Relaxed structures: P2/c YTaO4(001) on C2/c Y2MoO6(010)

3 cells of YTaO4(001) on 1 of Y2MoO6(010), with [010] along [001]; the film is strained by +1.2% and −2.0% in the plane and +0.3% along its normal. The learned potential PET-MAD placed the film on the substrate, for up to three pairs of terminations. DFT then relaxed up to 6 Å on each side of the interface, with the rest of the substrate held and the rest of the film rigid, and the same atoms of each slab alone.

The interface (16 Mo, 180 O, 21 Ta and 53 Y atoms), relaxed in r2SCAN+rVV10:
270
Lattice="5.3349 0 0 0.2295 15.4876 0 0 0 53.76" pbc="T T F"
O 2.655 1.366 6.939
O 3.098 6.318 6.944
O 5.146 9.162 6.943
O 0.233 14.112 6.941
O 5.03 4.219 7.168
O 3.21 11.257 7.172
Y 4.002 -0.001 7.849
Y 1.408 2.579 7.985
Y 1.492 12.906 7.986
Mo 3.98 5.308 8.076
Mo 4.264 10.169 8.075
Y 1.456 7.74 8.218
O 2.839 4.1 8.847
O 5.406 11.378 8.843
O 5.296 6.224 8.961
O 2.955 9.25 8.966
O 0.094 1.167 9.089
O 2.806 14.321 9.091
O 2.697 6.583 9.56
O 0.216 8.896 9.561
O 2.828 1.614 9.747
O 5.408 13.868 9.747
O 0.17 3.559 9.91
O 2.731 11.927 9.908
Y 1.333 0 10.6
Mo 4.236 2.438 10.555
Mo 3.996 13.052 10.556
Y 1.63 5.154 10.851
Y 4.116 7.745 10.902
Y 1.266 10.335 10.851
O 3.411 3.648 11.572
O 4.821 11.84 11.572
O 4.881 1.24 11.709
O 3.35 14.248 11.711
O 0.159 6.322 11.908
O 2.737 9.167 11.909
O 2.831 6.325 12.329
O 5.401 9.163 12.329
O 2.194 1.238 12.47
O 0.703 14.25 12.47
O 0.738 3.647 12.687
O 2.159 11.84 12.687
Y 1.448 7.744 13.31
Y 4.282 5.131 13.402
Y 3.95 10.356 13.402
Y 4.001 0 13.612
Mo 1.553 2.388 13.681
Mo 1.344 13.099 13.681
O 2.78 3.549 14.376
O 5.452 11.939 14.376
O 0.153 1.635 14.548
O 2.744 13.852 14.548
O 5.384 6.614 14.721
O 2.848 8.874 14.721
O 2.733 1.13 15.025
O 5.499 14.358 15.025
O 2.629 6.108 15.197
O 0.268 9.379 15.197
O 5.337 4.195 15.37
O 2.895 11.293 15.37
Mo 1.23 5.355 16.064
Y 4.116 7.744 16.134
Mo 1.668 10.132 16.064
Y 3.835 2.612 16.343
Y 4.397 12.875 16.343
Y 1.334 0 16.436
O 2.045 4.096 17.059
O 0.852 11.391 17.059
O 0.588 6.506 17.276
O 2.309 8.982 17.276
O 5.286 1.419 17.417
O 2.946 14.069 17.417
O 2.619 1.419 17.819
O 0.278 14.069 17.819
O 3.255 6.506 17.96
O 4.976 8.982 17.96
O 4.712 4.096 18.177
O 3.52 11.391 18.177
Y 4.001 0 18.8
Y 1.167 2.612 18.893
Y 1.73 12.875 18.893
Y 1.448 7.744 19.102
Mo 3.897 5.355 19.172
Mo 4.335 10.132 19.172
O 2.67 4.195 19.866
O 0.227 11.293 19.866
O 5.296 6.108 20.039
O 2.936 9.379 20.039
O 0.066 1.13 20.211
O 2.832 14.358 20.211
O 2.717 6.614 20.515
O 0.18 8.874 20.515
O 2.821 1.635 20.688
O 5.411 13.852 20.688
O 0.113 3.549 20.86
O 2.785 11.939 20.86
Y 1.334 0 21.624
Mo 4.22 2.388 21.555
Mo 4.012 13.099 21.555
Y 1.615 5.131 21.834
Y 1.282 10.356 21.834
Y 4.116 7.744 21.926
O 3.405 3.647 22.55
O 4.827 11.84 22.55
O 4.862 1.238 22.767
O 3.37 14.25 22.767
O 0.167 6.327 22.914
O 2.727 9.156 22.91
O 2.826 6.328 23.327
O 5.402 9.154 23.318
O 2.192 1.242 23.467
O 0.698 14.238 23.455
O 0.748 3.632 23.631
O 2.144 11.836 23.656
Y 1.451 7.748 24.336
Y 4.308 5.163 24.389
Y 3.928 10.309 24.4
Y 4.229 15.485 24.582
Mo 1.568 2.42 24.652
Mo 1.317 13.069 24.652
O 2.86 3.517 25.297
O 5.387 11.949 25.332
O 0.203 1.591 25.538
O 2.698 13.869 25.523
O 2.884 8.841 25.73
O 5.385 6.601 25.759
O 2.779 1.141 26.023
O 5.465 14.339 26.006
O 0.142 4.117 26.218
O 2.623 6.043 26.234
O 0.303 9.419 26.185
O 2.77 11.326 26.287
Mo 1.252 5.283 27.091
Mo 1.625 10.186 27.113
Y 4.124 7.73 27.222
Y 1.333 0.004 27.269
Y 3.935 2.634 27.272
Y 4.314 12.849 27.293
O 2.098 3.969 27.995
O 0.809 11.486 28.093
O 2.385 9.048 28.25
O 0.577 6.426 28.304
O 2.962 14.215 28.326
O 5.304 1.305 28.39
O 5.506 14.212 28.801
O 2.758 1.284 28.879
O 4.843 4.034 28.875
O 5.13 9.045 28.864
O 3.219 6.489 29.013
O 3.453 11.533 29.021
Ta 4.029 0.002 29.612
Y 1.138 2.562 29.915
Y 1.765 12.983 29.921
Y 1.475 7.748 29.998
Ta 4.036 5.185 30.095
Ta 4.337 10.253 30.057
O 2.784 3.976 30.766
O 3.357 14.353 30.836
O 3.094 9.11 30.851
O 4.84 1.172 31.006
O 5.152 6.473 31.115
O 5.363 11.598 31.062
O 0.101 4.032 31.427
O 0.383 9.194 31.437
O 0.644 14.234 31.473
O 2.111 1.447 31.679
O 2.419 6.465 31.684
O 2.594 11.671 31.695
Y 3.872 2.699 32.526
Ta 1.114 5.316 32.529
Ta 1.301 10.567 32.534
Ta 1.083 0.141 32.561
Y 4.064 7.959 32.614
Y 4.208 13.165 32.552
O 2.287 4.159 33.379
O 2.407 9.345 33.404
O 2.559 14.573 33.44
O 0.294 1.518 33.779
O 0.451 6.682 33.77
O 0.54 11.858 33.77
O 5.066 4.326 33.965
O 5.173 9.488 33.98
O 5.279 14.621 33.996
O 3.117 1.68 34.383
O 3.194 6.842 34.383
O 3.27 12.005 34.383
Ta 4.284 0.492 35.207
Y 1.452 3.062 35.2
Ta 4.36 5.655 35.207
Y 1.528 8.225 35.2
Ta 4.436 10.818 35.207
Y 1.604 13.387 35.2
O 3.142 4.468 35.999
O 3.219 9.631 35.999
O 3.295 14.793 35.999
O 5.048 1.834 36.452
O 5.125 6.997 36.452
O 5.201 12.159 36.452
O 0.384 4.613 36.579
O 0.46 9.775 36.579
O 0.536 14.938 36.579
O 2.287 1.98 37.034
O 2.363 7.143 37.034
O 2.44 12.305 37.034
Ta 1.071 0.792 37.824
Y 3.976 3.384 37.833
Ta 1.147 5.954 37.824
Y 4.052 8.546 37.833
Ta 1.224 11.117 37.824
Y 4.129 13.709 37.833
O 2.311 4.766 38.649
O 2.388 9.929 38.649
O 2.464 15.091 38.649
O 0.371 2.123 39.102
O 0.447 7.285 39.102
O 0.524 12.448 39.102
O 5.066 4.932 39.201
O 5.143 10.094 39.201
O 5.219 15.257 39.201
O 3.126 2.288 39.655
O 3.203 7.45 39.655
O 3.279 12.613 39.655
Ta 4.293 1.1 40.479
Y 1.46 3.67 40.472
Ta 4.369 6.263 40.479
Y 1.537 8.832 40.472
Ta 4.445 11.425 40.479
Y 1.613 13.995 40.472
O 3.151 5.076 41.27
O 3.228 10.239 41.27
O 3.304 15.401 41.27
O 5.098 2.446 41.66
O 5.174 7.609 41.66
O 5.251 12.771 41.66
O 0.303 0.051 41.914
O 0.38 5.213 41.914
O 0.456 10.376 41.914
O 2.357 2.549 42.293
O 2.434 7.712 42.293
O 2.51 12.874 42.293
Ta 1.123 1.41 43.098
Y 4 3.978 43.12
Ta 1.199 6.572 43.098
Y 4.077 9.14 43.12
Ta 1.276 11.735 43.098
Y 4.153 14.303 43.12
O 2.309 0.23 43.96
O 2.386 5.393 43.96
O 2.462 10.556 43.96
O 0.31 2.744 44.199
O 0.387 7.906 44.199
O 0.463 13.069 44.199
O 5.11 0.271 44.679
O 5.186 5.433 44.679
O 5.263 10.596 44.679
O 3.062 2.933 45.005
O 3.139 8.095 45.005
O 3.216 13.258 45.005
Y 1.448 4.162 45.738
Y 1.524 9.324 45.738
Y 1.601 14.487 45.738
Ta 4.162 1.595 45.767
Ta 4.239 6.758 45.767
Ta 4.315 11.921 45.767
O 2.974 0.495 46.649
O 3.05 5.658 46.649
O 3.127 10.82 46.649
O 5.368 2.508 46.81
O 5.445 7.671 46.81
O 5.521 12.833 46.81

The strained slab of P2/c YTaO4(001) alone (84 O, 21 Ta and 21 Y atoms), relaxed in r2SCAN+rVV10:
126
Lattice="5.3349 0 0 0.2295 15.4876 0 0 0 32" pbc="T T F"
O 2.705 0.938 7.036
O 2.781 6.101 7.036
O 2.858 11.263 7.036
O 5.096 4.064 7.205
O 5.172 9.226 7.205
O 5.249 14.389 7.205
Ta 3.872 0.027 8.112
Y 1.325 2.581 8.086
Ta 3.949 5.189 8.112
Y 1.402 7.743 8.086
Ta 4.025 10.352 8.112
Y 1.478 12.906 8.086
O 5.034 1.353 8.823
O 5.111 6.515 8.823
O 5.187 11.678 8.823
O 2.951 3.842 9.163
O 3.028 9.004 9.163
O 3.104 14.167 9.163
O 2.464 1.148 9.634
O 2.54 6.31 9.634
O 2.617 11.473 9.635
O 0.409 3.834 9.879
O 0.486 8.996 9.879
O 0.562 14.159 9.879
Y 4.106 2.384 10.713
Ta 1.664 4.973 10.716
Y 4.183 7.546 10.713
Ta 1.741 10.136 10.716
Y 4.259 12.709 10.713
Ta 1.817 15.298 10.716
O 0.398 0.981 11.535
O 0.475 6.143 11.535
O 0.551 11.306 11.536
O 2.414 3.621 11.928
O 2.491 8.784 11.928
O 2.567 13.946 11.928
O 2.98 0.841 12.161
O 3.056 6.004 12.161
O 3.133 11.166 12.161
O 4.971 3.478 12.548
O 5.048 8.641 12.548
O 5.124 13.803 12.548
Y 1.302 2.096 13.365
Ta 3.805 4.666 13.372
Y 1.379 7.259 13.365
Ta 3.881 9.828 13.372
Y 1.455 12.421 13.365
Ta 3.958 14.991 13.372
O 4.947 0.69 14.164
O 5.023 5.852 14.164
O 5.099 11.015 14.164
O 3.04 3.324 14.617
O 3.117 8.486 14.617
O 3.193 13.649 14.617
O 2.37 0.545 14.744
O 2.447 5.708 14.744
O 2.523 10.87 14.744
O 0.467 3.178 15.199
O 0.543 8.34 15.199
O 0.62 13.503 15.199
Y 4.113 1.775 15.998
Ta 1.683 4.366 15.989
Y 4.189 6.937 15.998
Ta 1.759 9.529 15.989
Y 4.266 12.1 15.998
Ta 1.836 14.691 15.989
O 0.442 0.392 16.814
O 0.519 5.554 16.814
O 0.595 10.717 16.814
O 2.383 3.035 17.267
O 2.459 8.198 17.267
O 2.536 13.361 17.267
O 3.022 0.226 17.366
O 3.099 5.389 17.366
O 3.175 10.551 17.366
O 4.962 2.87 17.82
O 5.039 8.033 17.82
O 5.115 13.195 17.82
Y 1.293 1.488 18.637
Ta 3.796 4.058 18.644
Y 1.37 6.651 18.637
Ta 3.873 9.22 18.644
Y 1.446 11.813 18.637
Ta 3.949 14.383 18.644
O 4.937 0.082 19.436
O 5.014 5.244 19.436
O 5.09 10.407 19.436
O 2.991 2.712 19.826
O 3.067 7.874 19.826
O 3.144 13.037 19.826
O 2.45 5.107 20.079
O 2.527 10.27 20.079
O 2.603 15.433 20.079
O 0.396 2.609 20.458
O 0.473 7.771 20.458
O 0.549 12.934 20.458
Y 4.088 1.181 21.285
Ta 1.631 3.748 21.263
Y 4.165 6.343 21.285
Ta 1.707 8.911 21.263
Y 4.241 11.506 21.285
Ta 1.784 14.073 21.263
O 0.445 4.928 22.125
O 0.521 10.09 22.125
O 0.598 15.253 22.125
O 2.444 2.414 22.364
O 2.52 7.577 22.364
O 2.597 12.739 22.364
O 2.979 4.888 22.844
O 3.055 10.05 22.844
O 3.132 15.213 22.844
O 5.026 2.225 23.169
O 5.103 7.388 23.169
O 5.179 12.55 23.169
Y 1.306 0.997 23.903
Ta 3.926 3.563 23.932
Y 1.382 6.159 23.903
Ta 4.003 8.725 23.932
Y 1.459 11.322 23.903
Ta 4.079 13.888 23.932
O 5.115 4.663 24.814
O 5.191 9.826 24.814
O 5.268 14.988 24.814
O 2.72 2.65 24.975
O 2.796 7.812 24.975
O 2.873 12.975 24.975

The interface (16 Mo, 180 O, 21 Ta and 53 Y atoms), relaxed in r2SCAN+rVV10:
270
Lattice="5.3349 0 0 0.2295 15.4876 0 0 0 53.76" pbc="T T F"
O 4.602 1.832 6.876
O 2.706 6.643 6.993
O 0.609 14.278 7
O 4.788 4.743 7.132
O 5.028 9.293 7.051
O 3.155 11.379 7.241
Y 0.664 2.935 7.842
Y 4.351 0.043 7.936
Mo 3.601 5.619 8.113
Y 1.6 12.899 8.117
Mo 4.153 10.276 8.21
Y 1.2 7.891 8.29
O 2.533 4.261 8.678
O 5.278 11.563 8.922
O 2.761 9.375 9.007
O 4.951 6.499 9.051
O 2.963 14.338 9.138
O 0.271 1.272 9.331
O 2.461 6.679 9.643
O 5.337 9.118 9.649
O 2.972 1.607 9.761
O 5.512 13.968 9.812
O 5.309 3.725 9.856
O 2.746 11.96 10.004
Mo 4.267 2.417 10.648
Mo 4.069 13.094 10.566
Y 1.433 0.011 10.693
Y 1.59 5.123 10.93
Y 1.263 10.387 10.947
Y 4.075 7.745 10.975
O 3.381 3.644 11.618
O 4.848 11.877 11.622
O 3.409 14.244 11.762
O 4.901 1.254 11.851
O 0.148 6.322 11.97
O 2.721 9.179 11.98
O 2.831 6.325 12.393
O 5.401 9.163 12.393
O 2.194 1.238 12.533
O 0.703 14.25 12.533
O 0.738 3.647 12.75
O 2.159 11.84 12.75
Y 1.448 7.744 13.374
Y 4.282 5.131 13.466
Y 3.95 10.356 13.466
Y 4.001 0 13.676
Mo 1.553 2.388 13.745
Mo 1.344 13.099 13.745
O 2.78 3.549 14.44
O 5.452 11.939 14.44
O 0.153 1.635 14.612
O 2.744 13.852 14.612
O 5.384 6.614 14.784
O 2.848 8.874 14.784
O 2.733 1.13 15.089
O 5.499 14.358 15.089
O 2.629 6.108 15.261
O 0.268 9.379 15.261
O 5.337 4.195 15.434
O 2.895 11.293 15.434
Mo 1.23 5.355 16.128
Mo 1.668 10.132 16.128
Y 4.116 7.744 16.198
Y 3.835 2.612 16.407
Y 4.397 12.875 16.407
Y 1.334 0 16.5
O 2.045 4.096 17.123
O 0.852 11.391 17.123
O 0.588 6.506 17.34
O 2.309 8.982 17.34
O 5.286 1.419 17.481
O 2.946 14.069 17.481
O 2.619 1.419 17.883
O 0.278 14.069 17.883
O 3.255 6.506 18.024
O 4.976 8.982 18.024
O 4.712 4.096 18.241
O 3.52 11.391 18.241
Y 4.001 0 18.864
Y 1.167 2.612 18.956
Y 1.73 12.875 18.956
Mo 3.897 5.355 19.236
Y 1.448 7.744 19.166
Mo 4.335 10.132 19.236
O 2.67 4.195 19.93
O 0.227 11.293 19.93
O 5.296 6.108 20.102
O 2.936 9.379 20.102
O 0.066 1.13 20.275
O 2.832 14.358 20.275
O 2.717 6.614 20.579
O 0.18 8.874 20.579
O 2.821 1.635 20.752
O 5.411 13.852 20.752
O 0.113 3.549 20.924
O 2.785 11.939 20.924
Mo 4.22 2.388 21.618
Mo 4.012 13.099 21.618
Y 1.334 0 21.688
Y 1.615 5.131 21.898
Y 1.282 10.356 21.898
Y 4.116 7.744 21.99
O 3.405 3.647 22.613
O 4.827 11.84 22.613
O 4.862 1.238 22.83
O 3.37 14.25 22.83
O 0.17 6.33 22.973
O 2.73 9.16 22.978
O 2.83 6.333 23.383
O 5.406 9.159 23.391
O 2.198 1.249 23.519
O 0.705 14.245 23.531
O 0.753 3.65 23.72
O 2.149 11.854 23.694
Y 1.446 7.738 24.4
Y 4.304 5.176 24.464
Y 3.924 10.322 24.453
Y 4.002 0 24.645
Mo 1.579 2.417 24.717
Mo 1.328 13.066 24.716
O 2.847 3.534 25.396
O 5.371 11.967 25.36
O 0.198 1.615 25.587
O 2.693 13.892 25.602
O 5.352 6.642 25.793
O 2.851 8.882 25.824
O 2.767 1.144 26.07
O 5.452 14.343 26.087
O 2.599 6.063 26.249
O 0.28 9.438 26.298
O 2.755 11.366 26.282
O 0.132 4.155 26.35
Mo 1.278 5.293 27.177
Mo 1.649 10.199 27.158
Y 4.112 7.75 27.285
Y 4.296 12.848 27.335
Y 1.566 15.476 27.332
Y 3.922 2.63 27.356
O 0.798 11.512 28.059
O 2.094 3.994 28.159
O 0.515 6.431 28.313
O 5.272 1.264 28.39
O 2.324 9.054 28.37
O 2.925 14.173 28.456
O 2.729 1.266 28.863
O 3.105 6.434 28.926
O 3.387 11.445 28.934
O 5.472 14.194 28.944
O 4.784 3.944 29.085
O 5.016 8.989 29.076
Ta 4.202 15.475 29.679
Y 1.136 2.493 29.985
Y 1.758 12.913 29.978
Ta 3.896 5.224 30.119
Y 1.425 7.727 30.062
Ta 4.193 10.292 30.153
O 5.444 11.497 30.827
O 4.881 1.12 30.9
O 5.141 6.362 30.913
O 2.876 3.875 31.126
O 3.395 14.3 31.071
O 3.086 8.999 31.179
O 2.261 1.236 31.533
O 2.517 6.279 31.499
O 2.795 11.44 31.488
O 0.789 14.024 31.744
O 0.311 3.798 31.762
O 0.486 9.004 31.751
Y 4.031 2.306 32.616
Ta 1.604 4.904 32.598
Ta 1.789 10.153 32.593
Y 4.364 12.77 32.59
Ta 1.821 15.328 32.623
Y 4.173 7.511 32.678
O 0.616 11.311 33.441
O 0.346 0.898 33.502
O 0.496 6.126 33.467
O 2.364 3.611 33.834
O 2.453 8.787 33.835
O 2.608 13.951 33.842
O 3.065 5.981 34.043
O 3.173 11.143 34.028
O 2.96 0.848 34.058
O 4.968 3.464 34.447
O 5.045 8.627 34.447
O 5.121 13.789 34.447
Y 1.299 2.082 35.264
Ta 3.802 4.652 35.27
Y 1.375 7.245 35.264
Ta 3.878 9.814 35.27
Y 1.452 12.407 35.264
Ta 3.955 14.977 35.27
O 4.943 0.676 36.062
O 5.02 5.838 36.062
O 5.096 11.001 36.062
O 3.037 3.31 36.515
O 3.113 8.473 36.515
O 3.19 13.635 36.515
O 2.367 0.531 36.642
O 2.443 5.694 36.642
O 2.52 10.857 36.642
O 0.464 3.164 37.097
O 0.54 8.326 37.097
O 0.617 13.489 37.097
Y 4.11 1.761 37.896
Ta 1.679 4.352 37.887
Y 4.186 6.923 37.896
Ta 1.756 9.515 37.887
Y 4.263 12.086 37.896
Ta 1.832 14.678 37.887
O 0.439 0.378 38.712
O 0.515 5.54 38.712
O 0.592 10.703 38.712
O 2.38 3.021 39.165
O 2.456 8.184 39.165
O 2.533 13.347 39.165
O 3.019 0.212 39.264
O 3.095 5.375 39.264
O 3.172 10.537 39.264
O 4.959 2.856 39.718
O 5.036 8.019 39.718
O 5.112 13.181 39.718
Y 1.29 1.474 40.535
Ta 3.793 4.044 40.542
Y 1.366 6.637 40.535
Ta 3.869 9.206 40.542
Y 1.443 11.799 40.535
Ta 3.946 14.369 40.542
O 4.934 0.068 41.334
O 5.011 5.231 41.334
O 5.087 10.393 41.334
O 2.987 2.698 41.724
O 3.064 7.86 41.724
O 3.14 13.023 41.724
O 2.447 5.093 41.977
O 2.523 10.256 41.977
O 2.6 15.419 41.977
O 0.393 2.595 42.356
O 0.469 7.757 42.356
O 0.546 12.92 42.356
Y 4.085 1.167 43.183
Ta 1.628 3.734 43.161
Y 4.162 6.329 43.183
Ta 1.704 8.897 43.161
Y 4.238 11.492 43.183
Ta 1.781 14.059 43.161
O 0.441 4.914 44.024
O 0.518 10.076 44.024
O 0.594 15.239 44.024
O 2.44 2.4 44.262
O 2.517 7.563 44.262
O 2.593 12.726 44.262
O 2.976 4.873 44.743
O 3.052 10.036 44.743
O 3.129 15.199 44.743
O 5.023 2.211 45.068
O 5.099 7.374 45.068
O 5.176 12.537 45.068
Y 1.303 0.983 45.801
Ta 3.923 3.549 45.83
Y 1.379 6.145 45.801
Ta 4 8.711 45.83
Y 1.456 11.308 45.801
Ta 4.076 13.874 45.83
O 5.112 4.649 46.712
O 5.188 9.812 46.712
O 5.265 14.974 46.712
O 2.717 2.636 46.873
O 2.793 7.799 46.873
O 2.87 12.961 46.873
